Relaxed structures from a DFT study of atomic H adsorbed on Si-terminated CoSi2(111) precovered with 8.1 Cl per nm²

They can include metastable forms and reference structures, such as a clean host or a free molecule. Learned potentials proposed many of the starting structures, and made any amorphous part.

A slab (Cl9Co36HSi72), relaxed in rev-vdW-DF2 with the first 54 atoms held:
118
Lattice="11.3475 0 0 -5.6737 9.8272 0 0 0 25" pbc="T T F"
Si 0 2.184 6
Si 3.783 2.184 6
Si 7.565 2.184 6
Si -1.891 5.46 6
Si 1.891 5.46 6
Si 5.674 5.46 6
Si -3.782 8.735 6
Si 0 8.735 6
Si 3.783 8.735 6
Co 1.891 1.092 6.772
Co 5.674 1.092 6.772
Co 9.456 1.092 6.772
Co 0 4.368 6.772
Co 3.783 4.368 6.772
Co 7.565 4.368 6.772
Co -1.891 7.643 6.772
Co 1.891 7.643 6.772
Co 5.674 7.643 6.772
Si 0 0 7.544
Si 3.783 0 7.544
Si 7.565 0 7.544
Si -1.891 3.276 7.544
Si 1.891 3.276 7.544
Si 5.674 3.276 7.544
Si -3.783 6.552 7.544
Si 0 6.552 7.544
Si 3.783 6.552 7.544
Si 1.891 1.092 9.088
Si 5.674 1.092 9.088
Si 9.456 1.092 9.088
Si 0 4.368 9.088
Si 3.783 4.368 9.088
Si 7.565 4.368 9.088
Si -1.891 7.643 9.088
Si 1.891 7.643 9.088
Si 5.674 7.643 9.088
Co 0 0 9.861
Co 3.783 0 9.861
Co 7.565 0 9.861
Co -1.891 3.276 9.861
Co 1.891 3.276 9.861
Co 5.674 3.276 9.861
Co -3.783 6.552 9.861
Co 0 6.552 9.861
Co 3.783 6.552 9.861
Si 0 2.184 10.633
Si 3.783 2.184 10.633
Si 7.565 2.184 10.633
Si -1.891 5.46 10.633
Si 1.891 5.46 10.633
Si 5.674 5.46 10.633
Si -3.782 8.735 10.633
Si 0 8.735 10.633
Si 3.783 8.735 10.633
Si -1.868 3.258 12.142
Si 1.91 3.263 12.14
Si 5.698 3.262 12.141
Si -3.762 6.539 12.135
Si 0.023 6.538 12.137
Si 3.803 6.542 12.14
Si -5.65 9.813 12.135
Si -1.87 9.815 12.135
Si 1.918 9.815 12.142
Co 0.019 2.165 13.029
Co 3.807 2.17 13.017
Co 7.599 2.164 13.047
Co -1.867 5.443 13.011
Co 1.915 5.446 13.019
Co 5.697 5.445 13.017
Co -3.757 8.72 13.014
Co 0.026 8.722 13.011
Co 3.808 8.728 13.03
Si 1.9 1.089 13.535
Si 5.675 1.086 13.533
Si 0.006 4.365 13.54
Si 3.787 4.364 13.542
Si 7.57 4.369 13.533
Si -1.882 7.638 13.528
Si 1.897 7.639 13.54
Si 5.681 7.637 13.535
Si 9.468 1.085 13.567
Si -0.715 2.603 15.274
Si 3.055 2.6 15.296
Si 6.83 2.608 15.274
Si -2.613 5.883 15.269
Si 1.165 5.878 15.294
Si 4.949 5.88 15.296
Si -4.49 9.143 15.266
Si -0.728 9.148 15.269
Si 3.061 9.145 15.277
Co 1.144 1.511 15.613
Co 4.932 1.519 15.609
Co -0.748 4.791 15.616
Co 3.039 4.796 15.616
Co 6.824 4.795 15.609
Co -2.628 8.068 15.606
Co 1.15 8.078 15.616
Co 4.937 8.08 15.613
Co 8.7 1.53 15.75
Si 3.027 0.431 16.628
Si 6.766 0.416 16.632
Si 10.65 0.402 16.634
Si 1.134 3.713 16.628
Si 4.916 3.713 16.63
Si 8.696 3.759 16.634
Si -0.757 6.988 16.628
Si 3.025 6.988 16.628
Si 6.813 6.989 16.628
H 8.867 1.453 17.219
Cl 3.08 0.401 18.689
Cl 6.786 0.383 18.7
Cl 10.728 0.355 18.704
Cl 1.18 3.669 18.689
Cl 4.968 3.681 18.691
Cl 8.732 3.763 18.701
Cl -0.7 6.955 18.689
Cl 3.085 6.968 18.689
Cl 6.865 6.958 18.689

A slab (Cl9Co36HSi72), relaxed in rev-vdW-DF2 with the first 54 atoms held:
118
Lattice="11.3475 0 0 -5.6737 9.8272 0 0 0 25" pbc="T T F"
Si 0 2.184 6
Si 3.783 2.184 6
Si 7.565 2.184 6
Si -1.891 5.46 6
Si 1.891 5.46 6
Si 5.674 5.46 6
Si -3.782 8.735 6
Si 0 8.735 6
Si 3.783 8.735 6
Co 1.891 1.092 6.772
Co 5.674 1.092 6.772
Co 9.456 1.092 6.772
Co 0 4.368 6.772
Co 3.783 4.368 6.772
Co 7.565 4.368 6.772
Co -1.891 7.643 6.772
Co 1.891 7.643 6.772
Co 5.674 7.643 6.772
Si 0 0 7.544
Si 3.783 0 7.544
Si 7.565 0 7.544
Si -1.891 3.276 7.544
Si 1.891 3.276 7.544
Si 5.674 3.276 7.544
Si -3.783 6.552 7.544
Si 0 6.552 7.544
Si 3.783 6.552 7.544
Si 1.891 1.092 9.088
Si 5.674 1.092 9.088
Si 9.456 1.092 9.088
Si 0 4.368 9.088
Si 3.783 4.368 9.088
Si 7.565 4.368 9.088
Si -1.891 7.643 9.088
Si 1.891 7.643 9.088
Si 5.674 7.643 9.088
Co 0 0 9.861
Co 3.783 0 9.861
Co 7.565 0 9.861
Co -1.891 3.276 9.861
Co 1.891 3.276 9.861
Co 5.674 3.276 9.861
Co -3.783 6.552 9.861
Co 0 6.552 9.861
Co 3.783 6.552 9.861
Si 0 2.184 10.633
Si 3.783 2.184 10.633
Si 7.565 2.184 10.633
Si -1.891 5.46 10.633
Si 1.891 5.46 10.633
Si 5.674 5.46 10.633
Si -3.782 8.735 10.633
Si 0 8.735 10.633
Si 3.783 8.735 10.633
Si -1.867 3.258 12.142
Si 1.91 3.263 12.14
Si 5.698 3.262 12.141
Si -3.761 6.539 12.135
Si 0.024 6.538 12.137
Si 3.803 6.542 12.14
Si -5.649 9.813 12.135
Si -1.87 9.815 12.135
Si 1.918 9.815 12.142
Co 0.02 2.165 13.029
Co 3.807 2.17 13.017
Co 7.6 2.164 13.047
Co -1.866 5.443 13.011
Co 1.915 5.446 13.019
Co 5.698 5.445 13.017
Co -3.757 8.72 13.014
Co 0.027 8.722 13.011
Co 3.809 8.728 13.029
Si 1.901 1.089 13.536
Si 5.676 1.086 13.533
Si 0.007 4.365 13.54
Si 3.788 4.364 13.542
Si 7.571 4.369 13.533
Si -1.882 7.638 13.529
Si 1.897 7.638 13.54
Si 5.681 7.637 13.536
Si 9.468 1.085 13.566
Si -0.714 2.604 15.274
Si 3.056 2.6 15.296
Si 6.831 2.608 15.274
Si -2.613 5.882 15.27
Si 1.165 5.879 15.294
Si 4.949 5.881 15.296
Si -4.489 9.143 15.266
Si -0.727 9.149 15.27
Si 3.062 9.144 15.274
Co 1.144 1.511 15.614
Co 4.933 1.52 15.609
Co -0.747 4.791 15.616
Co 3.039 4.797 15.616
Co 6.824 4.795 15.609
Co -2.626 8.068 15.607
Co 1.151 8.079 15.616
Co 4.938 8.081 15.614
Co 8.702 1.528 15.747
Si 3.028 0.432 16.628
Si 6.768 0.417 16.633
Si 10.649 0.403 16.637
Si 1.135 3.713 16.628
Si 4.916 3.713 16.63
Si 8.696 3.757 16.633
Si -0.756 6.988 16.628
Si 3.026 6.989 16.628
Si 6.814 6.989 16.628
H 8.871 1.43 17.215
Cl 3.084 0.402 18.689
Cl 6.787 0.384 18.7
Cl 10.734 0.355 18.706
Cl 1.181 3.67 18.69
Cl 4.97 3.682 18.691
Cl 8.734 3.759 18.7
Cl -0.697 6.955 18.69
Cl 3.087 6.97 18.689
Cl 6.869 6.957 18.689
